Relaxed crystal structures

Sc5As4Se (Immm), relaxed in r2SCAN+rVV10:
{"group": "Immm", "cell": {"a": 3.858, "b": 5.449, "c": 19.289}, "sites": [["Sc", "2a", 0, 0, 0], ["Sc", "4i", 0, 0, 0.1994], ["Sc", "4i", 0, 0, 0.3952], ["As", "4j", 0.5, 0, 0.0991], ["As", "4j", 0.5, 0, 0.2995], ["Se", "2d", 0.5, 0, 0.5]]}

Cs3Sc7S12 (P31m), relaxed in r2SCAN+rVV10:
{"group": "P31m", "cell": {"a": 6.531, "c": 13.925}, "sites": [["Sc", "1a", 0, 0, 0], ["S", "3c", 0.3215, 0, 0.1096], ["Sc", "3c", 0.6662, 0, 0.2113], ["S", "1a", 0, 0, 0.3149], ["S", "2b", "1/3", "2/3", 0.3122], ["S", "3c", 0.6787, 0, 0.8916], ["Sc", "3c", 0.3338, 0, 0.7895], ["S", "1a", 0, 0, 0.6856], ["S", "2b", "1/3", "2/3", 0.6884], ["Cs", "3c", 0.3347, 0, 0.498]]}

CsSc5Hf2S12 (C2/m), relaxed in r2SCAN+rVV10:
{"group": "C2/m", "cell": {"a": 6.346, "b": 11.065, "c": 14.545, "beta": 98.43}, "sites": [["Sc", "2a", 0, 0, 0], ["S", "4i", 0.3637, 0, 0.1067], ["S", "8j", 0.3678, 0.3394, 0.1058], ["Hf", "4i", 0.7365, 0, 0.2129], ["Sc", "8j", 0.735, 0.3338, 0.2103], ["S", "4i", 0.0957, 0, 0.3079], ["S", "8j", 0.1033, 0.3344, 0.3057], ["Cs", "2d", 0.5, 0, 0.5]]}

CsSc10Hf4S24 (P2/m), relaxed in r2SCAN+rVV10:
{"group": "P2/m", "cell": {"a": 6.333, "b": 11.036, "c": 14.531, "beta": 98.57}, "sites": [["Sc", "1a", 0, 0, 0], ["Sc", "1e", 0.5, 0.5, 0], ["S", "2m", 0.364, 0, 0.1059], ["S", "2n", 0.8655, 0.5, 0.1066], ["S", "4o", 0.3689, 0.3395, 0.106], ["S", "4o", 0.8672, 0.1614, 0.105], ["Hf", "2m", 0.7361, 0, 0.2121], ["Hf", "2n", 0.2405, 0.5, 0.2164], ["Sc", "4o", 0.7383, 0.3351, 0.2123], ["Sc", "4o", 0.2355, 0.1678, 0.2102], ["S", "2m", 0.0966, 0, 0.307], ["S", "2n", 0.6004, 0.5, 0.309], ["S", "4o", 0.1058, 0.334, 0.3066], ["S", "4o", 0.6045, 0.1649, 0.3055], ["Cs", "1g", 0.5, 0, 0.5]]}

CsSc9Hf5S24 (P2/m), relaxed in r2SCAN+rVV10:
{"group": "P2/m", "cell": {"a": 6.344, "b": 11.073, "c": 14.489, "beta": 98.59}, "sites": [["Hf", "1a", 0, 0, 0], ["Sc", "1e", 0.5, 0.5, 0], ["S", "2m", 0.3599, 0, 0.1039], ["S", "2n", 0.864, 0.5, 0.1072], ["S", "4o", 0.3689, 0.3398, 0.1065], ["S", "4o", 0.8674, 0.1598, 0.1027], ["Hf", "2m", 0.7397, 0, 0.2138], ["Hf", "2n", 0.2388, 0.5, 0.2167], ["Sc", "4o", 0.736, 0.3378, 0.2134], ["Sc", "4o", 0.2361, 0.1697, 0.2101], ["S", "2m", 0.0972, 0, 0.3062], ["S", "2n", 0.5986, 0.5, 0.3103], ["S", "4o", 0.1041, 0.3332, 0.3062], ["S", "4o", 0.6043, 0.1642, 0.3042], ["Cs", "1g", 0.5, 0, 0.5]]}

CsSc13Hf6S32 (P2/m), relaxed in r2SCAN+rVV10:
{"group": "P2/m", "cell": {"a": 6.365, "b": 14.685, "c": 14.506, "beta": 98.91}, "sites": [["Sc", "1a", 0, 0, 0], ["Sc", "2j", 0.5, 0.3689, 0], ["S", "2m", 0.362, 0, 0.108], ["S", "4o", 0.8665, 0.1215, 0.1069], ["S", "4o", 0.3764, 0.2517, 0.1073], ["S", "4o", 0.8594, 0.372, 0.1069], ["S", "2n", 0.3743, 0.5, 0.1021], ["Hf", "2m", 0.7417, 0, 0.2159], ["Sc", "4o", 0.2355, 0.1237, 0.2139], ["Hf", "4o", 0.7399, 0.2512, 0.2165], ["Sc", "4o", 0.2348, 0.3736, 0.2121], ["Sc", "2n", 0.7446, 0.5, 0.2149], ["S", "2m", 0.098, 0, 0.31], ["S", "4o", 0.6074, 0.1248, 0.3079], ["S", "4o", 0.1013, 0.2504, 0.3071], ["S", "4o", 0.6051, 0.373, 0.3088], ["S", "2n", 0.1093, 0.5, 0.3052], ["Cs", "1h", 0.5, 0.5, 0.5]]}

CsSc13Ti6S32 (P2/m), relaxed in r2SCAN+rVV10:
{"group": "P2/m", "cell": {"a": 6.256, "b": 14.397, "c": 14.437, "beta": 97.6}, "sites": [["Sc", "1a", 0, 0, 0], ["Sc", "2j", 0.5, 0.3665, 0], ["S", "2m", 0.3613, 0, 0.1066], ["S", "4o", 0.8542, 0.1203, 0.1092], ["S", "4o", 0.3782, 0.2492, 0.1095], ["S", "4o", 0.8539, 0.3674, 0.1094], ["S", "2n", 0.3664, 0.5, 0.1023], ["Ti", "2m", 0.7435, 0, 0.2151], ["Sc", "4o", 0.2259, 0.123, 0.2106], ["Ti", "4o", 0.7307, 0.2491, 0.2191], ["Sc", "4o", 0.2239, 0.3718, 0.2125], ["Sc", "2n", 0.7362, 0.5, 0.2147], ["S", "2m", 0.0723, 0, 0.3091], ["S", "4o", 0.6015, 0.1229, 0.3028], ["S", "4o", 0.0734, 0.2482, 0.3066], ["S", "4o", 0.5963, 0.3671, 0.308], ["S", "2n", 0.0978, 0.5, 0.3087], ["Cs", "1h", 0.5, 0.5, 0.5]]}

RbSc13Ti6S32 (P2/m), relaxed in r2SCAN+rVV10:
{"group": "P2/m", "cell": {"a": 6.256, "b": 14.397, "c": 13.886, "beta": 97.99}, "sites": [["Sc", "1a", 0, 0, 0], ["Sc", "2j", 0.5, 0.3663, 0], ["S", "2m", 0.363, 0, 0.1111], ["S", "4o", 0.8562, 0.1202, 0.1139], ["S", "4o", 0.38, 0.249, 0.114], ["S", "4o", 0.8557, 0.3672, 0.1137], ["S", "2n", 0.3678, 0.5, 0.1062], ["Ti", "2m", 0.7473, 0, 0.2244], ["Sc", "4o", 0.2297, 0.123, 0.2196], ["Ti", "4o", 0.7348, 0.2488, 0.228], ["Sc", "4o", 0.2272, 0.3716, 0.2209], ["Sc", "2n", 0.7394, 0.5, 0.2228], ["S", "2m", 0.0776, 0, 0.3222], ["S", "4o", 0.6067, 0.1229, 0.3155], ["S", "4o", 0.0783, 0.2483, 0.3192], ["S", "4o", 0.6013, 0.367, 0.3201], ["S", "2n", 0.1019, 0.5, 0.3207], ["Rb", "1h", 0.5, 0.5, 0.5]]}

RbSc13Ti6S32 (P2/m), relaxed in PBEsol:
{"group": "P2/m", "cell": {"a": 6.189, "b": 14.239, "c": 14.172, "beta": 97.82}, "sites": [["Sc", "1a", 0, 0, 0], ["Sc", "2j", 0.5, 0.3676, 0], ["S", "2m", 0.3651, 0, 0.1068], ["S", "4o", 0.8537, 0.1213, 0.1092], ["S", "4o", 0.3784, 0.2489, 0.1102], ["S", "4o", 0.8562, 0.3679, 0.1107], ["S", "2n", 0.366, 0.5, 0.104], ["Ti", "2m", 0.7414, 0, 0.216], ["Sc", "4o", 0.2268, 0.123, 0.2129], ["Ti", "4o", 0.7323, 0.2489, 0.2208], ["Sc", "4o", 0.2271, 0.3717, 0.2158], ["Sc", "2n", 0.7384, 0.5, 0.2184], ["S", "2m", 0.0736, 0, 0.3125], ["S", "4o", 0.6038, 0.1227, 0.3065], ["S", "4o", 0.0763, 0.2476, 0.3109], ["S", "4o", 0.6001, 0.3671, 0.3134], ["S", "2n", 0.1025, 0.5, 0.3146], ["Rb", "1h", 0.5, 0.5, 0.5]]}

CsSc13Ti6Se10S22 (P2/m), relaxed in PBEsol:
{"group": "P2/m", "cell": {"a": 6.25, "b": 14.382, "c": 14.48, "beta": 98.02}, "sites": [["Sc", "1a", 0, 0, 0], ["Sc", "2j", 0.5, 0.3677, 0], ["S", "2m", 0.3639, 0, 0.1042], ["S", "4o", 0.853, 0.1209, 0.1077], ["S", "4o", 0.3789, 0.2501, 0.1076], ["S", "4o", 0.8559, 0.3677, 0.1076], ["S", "2n", 0.3677, 0.5, 0.1002], ["Ti", "2m", 0.7423, 0, 0.2094], ["Sc", "4o", 0.2266, 0.1239, 0.2042], ["Ti", "4o", 0.7301, 0.252, 0.2153], ["Sc", "4o", 0.2281, 0.3737, 0.2089], ["Sc", "2n", 0.7395, 0.5, 0.2118], ["Se", "2m", 0.0816, 0, 0.3161], ["Se", "4o", 0.6037, 0.1238, 0.3106], ["Se", "4o", 0.0832, 0.249, 0.3148], ["S", "4o", 0.5988, 0.3697, 0.3046], ["S", "2n", 0.1019, 0.5, 0.3051], ["Cs", "1h", 0.5, 0.5, 0.5]]}

RbSc13Ti6S32 (P2/m), relaxed in r2SCAN+rVV10:
{"group": "P2/m", "cell": {"a": 6.251, "b": 7.155, "c": 26.269, "beta": 99}, "sites": [["Sc", "1a", 0, 0, 0], ["S", "2m", 0.3669, 0, 0.0577], ["S", "4o", 0.872, 0.2542, 0.0589], ["S", "2n", 0.405, 0.5, 0.0626], ["Sc", "2m", 0.7459, 0, 0.1149], ["Sc", "4o", 0.2468, 0.2574, 0.1153], ["Ti", "2n", 0.7466, 0.5, 0.1154], ["S", "2m", 0.125, 0, 0.173], ["S", "4o", 0.6236, 0.254, 0.1713], ["S", "2n", 0.0891, 0.5, 0.1682], ["Sc", "2m", 0.4903, 0, 0.2302], ["S", "2m", 0.8491, 0, 0.2921], ["S", "4o", 0.3767, 0.2473, 0.2896], ["S", "2n", 0.8437, 0.5, 0.293], ["Sc", "2m", 0.2345, 0, 0.3466], ["Ti", "4o", 0.7387, 0.2578, 0.3486], ["Sc", "2n", 0.2235, 0.5, 0.3431], ["S", "2m", 0.6101, 0, 0.3991], ["S", "4o", 0.087, 0.2526, 0.399], ["S", "2n", 0.6026, 0.5, 0.3983], ["Rb", "1c", 0, 0, 0.5]]}

RbSc13Ti6S32 (P-1), relaxed in r2SCAN+rVV10:
{"group": "P-1", "cell": {"a": 6.215, "b": 7.172, "c": 26.15, "alpha": 90.06, "beta": 98.23, "gamma": 90.23}, "sites": [["Sc", "1a", 0, 0, 0], ["S", "2i", 0.3648, 0.0007, 0.0579], ["S", "2i", 0.8687, 0.2544, 0.059], ["S", "2i", 0.8685, 0.7463, 0.0591], ["S", "2i", 0.4014, 0.5007, 0.0627], ["Sc", "2i", 0.7408, 0.0004, 0.1154], ["Sc", "2i", 0.2414, 0.2579, 0.1157], ["Sc", "2i", 0.2412, 0.7434, 0.1156], ["Ti", "2i", 0.741, 0.4999, 0.1158], ["S", "2i", 0.117, 0.0009, 0.1736], ["S", "2i", 0.615, 0.2545, 0.1719], ["S", "2i", 0.6152, 0.7467, 0.1721], ["S", "2i", 0.0815, 0.5007, 0.1687], ["Sc", "2i", 0.4801, -0.0004, 0.2312], ["S", "2i", 0.8425, 0.0092, 0.291], ["S", "2i", 0.3669, 0.2553, 0.2909], ["S", "2i", 0.35, 0.7461, 0.2894], ["S", "2i", 0.8668, 0.487, 0.2935], ["Sc", "2i", 0.223, 0.0011, 0.3467], ["Ti", "2i", 0.7171, 0.2554, 0.3494], ["Ti", "2i", 0.2024, 0.5017, 0.3467], ["Sc", "2i", 0.7209, 0.7458, 0.3474], ["S", "2i", 0.597, 0.011, 0.4017], ["S", "2i", 0.0813, 0.2611, 0.399], ["S", "2i", 0.101, 0.7374, 0.4005], ["S", "2i", 0.5715, 0.4871, 0.3984], ["Rb", "1b", 0, 0, 0.5]]}

RbSc13Hf6S32 (P2/m), relaxed in r2SCAN+rVV10:
{"group": "P2/m", "cell": {"a": 6.357, "b": 7.323, "c": 26.256, "beta": 99.04}, "sites": [["Sc", "1a", 0, 0, 0], ["S", "2m", 0.3593, 0, 0.0585], ["S", "4o", 0.8675, 0.2474, 0.0586], ["S", "2n", 0.383, 0.5, 0.0616], ["Sc", "2m", 0.7379, 0, 0.1149], ["Sc", "4o", 0.2394, 0.2576, 0.1152], ["Hf", "2n", 0.7394, 0.5, 0.1152], ["S", "2m", 0.1178, 0, 0.1719], ["S", "4o", 0.6124, 0.2471, 0.1715], ["S", "2n", 0.096, 0.5, 0.1689], ["Sc", "2m", 0.473, 0, 0.2303], ["S", "2m", 0.84, 0, 0.29], ["S", "4o", 0.3581, 0.2442, 0.2891], ["S", "2n", 0.8437, 0.5, 0.2915], ["Sc", "2m", 0.2231, 0, 0.3477], ["Hf", "4o", 0.725, 0.2556, 0.3486], ["Sc", "2n", 0.213, 0.5, 0.3442], ["S", "2m", 0.5929, 0, 0.4022], ["S", "4o", 0.089, 0.2514, 0.4], ["S", "2n", 0.5835, 0.5, 0.4008], ["Rb", "1c", 0, 0, 0.5]]}

RbSc13Hf6S32 (P-1), relaxed in r2SCAN+rVV10:
{"group": "P-1", "cell": {"a": 6.345, "b": 7.323, "c": 26.252, "alpha": 90.08, "beta": 99.22, "gamma": 90.09}, "sites": [["Sc", "1a", 0, 0, 0], ["S", "2i", 0.3606, 0.0005, 0.0585], ["S", "2i", 0.8681, 0.2478, 0.0586], ["S", "2i", 0.868, 0.753, 0.0587], ["S", "2i", 0.3837, 0.5006, 0.0616], ["Sc", "2i", 0.7404, 0.0006, 0.1151], ["Sc", "2i", 0.2413, 0.258, 0.1153], ["Sc", "2i", 0.2412, 0.7433, 0.1153], ["Hf", "2i", 0.7412, 0.5003, 0.1153], ["S", "2i", 0.1209, 0.001, 0.1722], ["S", "2i", 0.6149, 0.248, 0.1717], ["S", "2i", 0.6151, 0.7537, 0.1718], ["S", "2i", 0.0988, 0.5009, 0.169], ["Sc", "2i", 0.4793, 0.0003, 0.2306], ["S", "2i", 0.843, 0.0053, 0.29], ["S", "2i", 0.3584, 0.2495, 0.289], ["S", "2i", 0.3541, 0.755, 0.2889], ["S", "2i", 0.8563, 0.4982, 0.2918], ["Sc", "2i", 0.2278, 0.0014, 0.348], ["Hf", "2i", 0.7262, 0.2561, 0.3487], ["Hf", "2i", 0.2163, 0.5069, 0.3454], ["Sc", "2i", 0.7265, 0.7504, 0.3482], ["S", "2i", 0.5963, 0.0067, 0.4022], ["S", "2i", 0.0964, 0.257, 0.4007], ["S", "2i", 0.1013, 0.7485, 0.4007], ["S", "2i", 0.5833, 0.4992, 0.4006], ["Rb", "1b", 0, 0, 0.5]]}
